Relaxed point defects in GaAl4P5 (Cmc21)

Each is one defect in a periodic cell, named by the atoms that it adds and removes. Nearby atoms may have rearranged, and its site needn't be the most stable one. Unless it was free, the lattice is the bulk crystal's, which may come from another functional.

One interstitial H atom (Al32Ga8HP40, charge +1), loosely relaxed in r2SCAN+rVV10:
81
Lattice="-9.6348 -3.3371 6.3418 9.6348 3.3371 6.3418 -9.6348 10.0114 0" pbc="T T T"
Ga -9.158 9.154 0.191
P -5.791 2.211 2.377
P -1.935 2.213 2.394
P 1.909 2.225 2.378
P -7.719 5.546 2.397
P -3.861 5.542 2.381
P -5.782 8.883 2.376
P -9.603 8.913 2.45
Al -3.866 1.108 3.183
Ga -0.008 1.143 3.225
Ga -9.634 4.428 3.2
Al -5.786 4.431 3.183
Al -1.933 4.442 3.187
Al 1.919 4.449 3.183
Al -11.576 7.77 3.152
Al -7.681 7.757 3.218
Al -3.852 7.766 3.167
Al -5.805 11.112 3.162
P -7.721 1.134 5.547
P -13.466 4.427 5.544
P 5.769 4.431 5.548
P -3.891 7.75 5.54
P -11.562 7.783 5.531
P -2.211 10.969 5.486
P -5.879 11.096 5.533
P -11.565 1.091 5.558
P -3.875 1.108 5.551
P -0.036 1.105 5.581
P -9.638 4.431 5.561
P -5.792 4.439 5.553
P -1.932 4.444 5.558
P 1.911 4.446 5.554
P -15.428 7.775 5.55
P -7.726 7.765 5.577
P -0.006 7.773 5.554
H -1.221 11.747 6.109
Al -7.69 -1.067 6.35
Al -3.862 -1.117 6.329
Al -15.364 5.548 6.346
Al -11.553 5.553 6.336
Al 3.839 5.555 6.348
Al -11.588 -1.125 6.377
Al -13.489 2.205 6.354
Ga -9.653 2.217 6.368
Al -5.796 2.224 6.355
Al -1.956 2.221 6.357
Al 1.874 2.228 6.357
Al 5.617 2.227 6.36
Al -7.717 5.537 6.361
Al -3.868 5.534 6.353
Ga -0.01 5.552 6.364
Al -1.958 8.781 6.378
Ga -9.648 8.893 6.36
Al -5.802 8.882 6.353
Al 1.916 8.861 6.38
P -3.881 -1.121 8.7
P -9.645 2.217 8.734
P -5.789 2.216 8.726
P -1.933 2.212 8.731
P 1.92 2.217 8.725
P 5.767 2.217 8.718
P -11.562 5.545 8.708
P -7.717 5.546 8.733
P -3.859 5.545 8.725
P -0.01 5.553 8.731
P -9.644 8.892 8.744
P -5.78 8.891 8.72
P -1.923 8.88 8.729
Al -11.585 7.777 9.446
Al -3.862 1.101 9.515
Ga 0 1.107 9.505
Ga -9.639 4.437 9.526
Al -5.787 4.438 9.526
Al -1.931 4.437 9.528
Al 1.917 4.444 9.519
Al -7.707 7.778 9.492
Al -3.856 7.767 9.517
Al -5.793 11.111 9.521
P 0.008 1.163 11.886
P -5.789 4.443 11.898
P -7.654 7.745 11.876

One interstitial H atom (Al32Ga8HP40, atomic moments summing to 0.4 μB), relaxed in r2SCAN+rVV10:
81
Lattice="-9.6348 -3.3371 6.3418 9.6348 3.3371 6.3418 -9.6348 10.0114 0" pbc="T T T"
P -5.792 2.211 2.38
P -1.927 2.214 2.396
P 1.912 2.224 2.391
P -3.863 5.54 2.384
P -7.717 5.56 2.397
P -5.767 8.891 2.391
P -9.587 8.925 2.455
Al -11.55 7.788 3.148
Al -3.861 1.11 3.179
Ga -0.001 1.129 3.235
Ga -9.635 4.438 3.191
Al -5.791 4.434 3.183
Al -1.932 4.442 3.188
Al 1.923 4.445 3.189
Al -7.683 7.78 3.221
Al -3.847 7.766 3.181
Al -5.795 11.119 3.182
P -2.332 10.887 5.39
P -3.871 1.118 5.548
P -13.462 4.436 5.544
P -11.56 7.784 5.532
P -11.565 1.102 5.566
P -7.71 1.134 5.557
P -0.042 1.105 5.596
P -9.623 4.435 5.556
P -5.797 4.431 5.555
P -1.929 4.442 5.561
P 1.911 4.447 5.56
P 5.777 4.438 5.556
P -3.902 7.716 5.552
P -15.427 7.781 5.551
P -7.72 7.774 5.586
P -0.009 7.787 5.563
P -5.879 11.114 5.552
H -1.064 11.636 5.894
Al -3.865 -1.111 6.316
Al -11.545 5.548 6.32
Al 3.843 5.556 6.349
Al -11.567 -1.122 6.372
Al -7.693 -1.073 6.361
Al -13.492 2.216 6.356
Ga -9.644 2.221 6.369
Al -5.793 2.224 6.361
Al -1.954 2.224 6.369
Al 1.866 2.228 6.369
Al 5.656 2.219 6.352
Al -7.709 5.548 6.367
Al -3.875 5.515 6.359
Al -15.366 5.558 6.358
Ga -0.008 5.562 6.365
Al -1.985 8.794 6.353
Ga -9.648 8.891 6.385
Al -5.793 8.891 6.355
Al 1.916 8.899 6.372
Ga 0.324 12.424 6.488
P -3.896 -1.105 8.679
P -9.64 2.217 8.738
P -5.786 2.222 8.734
P -1.931 2.219 8.742
P 1.912 2.214 8.736
P 5.773 2.219 8.718
P -11.56 5.513 8.681
P -3.86 5.548 8.731
P -7.716 5.554 8.74
P -0.007 5.556 8.735
P -5.786 8.894 8.724
P -1.925 8.889 8.717
P -9.668 8.878 8.77
Al -11.641 7.734 9.429
Al -3.858 1.103 9.523
Ga -0.005 1.1 9.539
Ga -9.636 4.439 9.533
Al -5.788 4.444 9.535
Al -1.931 4.444 9.536
Al 1.918 4.44 9.53
Al -7.713 7.784 9.525
Al -3.856 7.778 9.518
Al -5.789 11.116 9.523
P 0.028 1.186 11.904
P -5.794 4.448 11.906
P -7.629 7.775 11.896

One interstitial H atom (Al72Ga18HP90, charge -1), relaxed in r2SCAN+rVV10:
181
Lattice="9.6348 10.0114 -6.3418 -9.6348 10.0114 6.3418 9.6348 -3.3371 12.6836" pbc="T T T"
P 9.638 8.886 -3.965
P 7.79 12.19 -4.046
Al 7.667 7.831 -3.181
Al 5.782 11.397 -3.116
H 5.786 13.358 -2.542
P 1.903 4.455 -0.784
P 5.772 4.453 -0.797
P 3.845 7.784 -0.798
P 7.706 7.785 -0.799
P 11.551 7.787 -0.795
P 1.923 11.122 -0.792
P 5.777 11.114 -0.764
P 9.625 11.126 -0.802
P 3.842 14.46 -0.762
P 1.92 17.796 -0.8
Al 1.924 2.225 0
Al 3.836 5.562 0.001
Al 7.703 5.565 0.002
Al 1.917 8.895 0.005
Al 5.775 8.891 0.003
Ga 9.623 8.91 0.001
Al 13.482 8.898 -0.007
Ga 0.002 12.243 0.008
Al 3.856 12.236 0.018
Al 7.697 12.238 0.015
Al 1.917 15.574 0.005
Ga 0 18.91 0.005
Ga -0.025 5.551 0.07
P 1.939 2.23 2.373
P 5.786 2.222 2.373
P -0.121 5.493 2.431
P 3.829 5.555 2.376
P 7.706 5.563 2.377
P 11.559 5.557 2.373
P -1.912 8.912 2.376
P 1.9 8.884 2.381
P 5.772 8.889 2.381
P 9.63 8.906 2.373
P 13.487 8.893 2.364
P 3.848 12.22 2.392
P 7.716 12.228 2.391
P -0.002 12.251 2.383
P -1.933 15.599 2.38
P 1.923 15.572 2.382
P 5.779 15.566 2.388
Ga 0.031 1.093 3.165
Al 3.855 1.112 3.165
Al -2.177 4.312 3.225
Al 1.867 4.465 3.16
Al 5.769 4.451 3.166
Ga 9.632 4.45 3.179
Ga -0.018 7.723 3.169
Al -3.854 7.827 3.162
Al 3.836 7.782 3.168
Al 7.707 7.79 3.174
Al 11.55 7.784 3.159
Al 15.419 7.778 3.161
Al -1.921 11.131 3.171
Al 1.913 11.113 3.179
Al 5.784 11.115 3.178
Ga 9.642 11.122 3.196
Al 3.846 14.45 3.174
Al -3.855 14.473 3.169
Ga -0.01 14.475 3.179
Al 7.712 14.457 3.178
Al 1.926 17.795 3.172
P 3.851 1.113 5.539
P 7.712 1.108 5.542
P 1.917 4.449 5.539
P 9.63 4.446 5.548
P 5.777 4.451 5.541
P -3.858 7.778 5.541
P -0.005 7.779 5.548
P 3.849 7.787 5.544
P 7.709 7.79 5.548
P 11.539 7.775 5.524
P 15.413 7.78 5.524
P -5.781 11.124 5.545
P -1.925 11.121 5.547
P 3.851 14.461 5.549
P -1.924 4.451 5.574
P 13.498 4.459 5.56
P 1.92 11.12 5.554
P 5.783 11.123 5.555
P 9.649 11.127 5.568
P -0.007 14.459 5.552
P 7.717 14.458 5.55
Al 1.914 2.225 6.333
Al 5.781 2.223 6.334
Ga 9.633 2.228 6.348
Al 3.841 5.559 6.335
Al 7.707 5.563 6.341
Al 11.557 5.558 6.349
Al -5.786 8.892 6.337
Al -1.931 8.889 6.339
Al 1.915 8.892 6.343
Al 5.779 8.896 6.346
Al 13.473 8.891 6.295
Al -3.853 12.238 6.34
Al 3.851 12.235 6.345
Al 1.921 15.571 6.342
Al 5.786 15.568 6.34
Al -3.857 5.548 6.355
Ga -0.005 5.56 6.353
Al 15.419 5.581 6.403
Ga 9.635 8.903 6.356
Ga -0.003 12.239 6.351
Al 7.717 12.233 6.355
Al 11.578 12.222 6.407
P 13.406 8.847 8.638
P 7.719 -1.126 8.711
P 1.918 2.223 8.707
P 5.778 2.221 8.705
P 9.628 2.225 8.715
P 13.488 2.246 8.725
P 11.542 5.544 8.723
P 0.005 5.56 8.729
P 3.847 5.56 8.709
P 7.713 5.565 8.713
P -5.777 8.895 8.714
P -1.922 8.895 8.717
P 1.919 8.901 8.719
P 5.772 8.899 8.72
P 9.617 8.906 8.726
P 0.004 12.241 8.723
P 3.863 12.238 8.72
P 7.736 12.234 8.728
P 5.783 15.564 8.711
P 15.409 5.689 8.767
P 11.677 12.168 8.77
Al 3.845 1.111 9.501
Al 7.71 1.105 9.504
Al 11.556 1.131 9.525
Al 1.927 4.442 9.524
Ga 9.626 4.435 9.534
Al 5.782 4.455 9.494
Al 13.518 4.491 9.505
Al -3.851 7.781 9.513
Ga 0.002 7.78 9.524
Al 3.845 7.784 9.513
Al 7.701 7.791 9.517
Al 11.526 7.769 9.513
Al -1.92 11.122 9.511
Al 1.931 11.128 9.515
Al 5.798 11.127 9.515
Ga 9.694 11.138 9.513
Al 3.855 14.464 9.526
Al 7.714 14.462 9.523
Al 13.738 10.978 9.573
P 9.649 -2.236 11.869
P 3.848 1.113 11.864
P 7.71 1.111 11.867
P 1.925 4.43 11.898
P 9.628 4.43 11.908
P 5.776 4.47 11.858
P -3.855 7.785 11.886
P 0.004 7.778 11.895
P 3.853 7.788 11.885
P 7.709 7.788 11.891
P 1.922 11.127 11.887
P 5.775 11.128 11.89
P 9.629 11.124 11.891
P 7.698 14.468 11.9
Al 7.718 -1.123 12.637
Al 5.78 2.239 12.631
Ga 0.009 5.554 12.698
Al 3.847 5.56 12.684
Al 7.706 5.559 12.686
Al -1.923 8.892 12.683
Al 1.927 8.901 12.685
Al 5.783 8.902 12.687
Al 3.849 12.243 12.693
Al 7.707 12.239 12.689
P 5.775 2.325 14.973
P 0.016 5.544 15.066
P 3.839 5.578 15.057
P 1.926 8.917 15.057
P 5.779 8.905 15.063
Al 1.941 4.393 15.845
Ga 0.019 7.769 15.849
Al 3.845 7.795 15.854
